Relaxed crystal structures

PrZnSbO (P4/nmm), relaxed in r2SCAN+rVV10:
{"group": "P4/nmm", "origin": 2, "cell": {"a": 4.182, "c": 9.523}, "sites": [["Pr", "2c", 0.25, 0.25, 0.3799], ["Zn", "2a", 0.75, 0.25, 0], ["Sb", "2c", 0.25, 0.25, 0.8197], ["O", "2b", 0.75, 0.25, 0.5]]}

Cs2Cu2Sb2Se5 (P-1), relaxed in r2SCAN+rVV10:
{"group": "P-1", "cell": {"a": 7.589, "b": 8.762, "c": 10.285, "alpha": 91.85, "beta": 92.28, "gamma": 103.56}, "sites": [["Cs", "2i", 0.2354, 0.4467, 0.386], ["Cs", "2i", 0.2366, 0.302, 0.9041], ["Cu", "2i", 0.0947, 0.9913, 0.6094], ["Cu", "2i", 0.3734, 0.8691, 0.5719], ["Sb", "2i", 0.3006, 0.856, 0.8813], ["Sb", "2i", 0.3187, 0.9215, 0.2617], ["Se", "2i", 0.0161, 0.1154, 0.1862], ["Se", "2i", 0.0718, 0.8001, 0.4221], ["Se", "2i", 0.2434, 0.6793, 0.0872], ["Se", "2i", 0.3498, 0.6538, 0.7149], ["Se", "2i", 0.4155, 0.16, 0.6092]]}
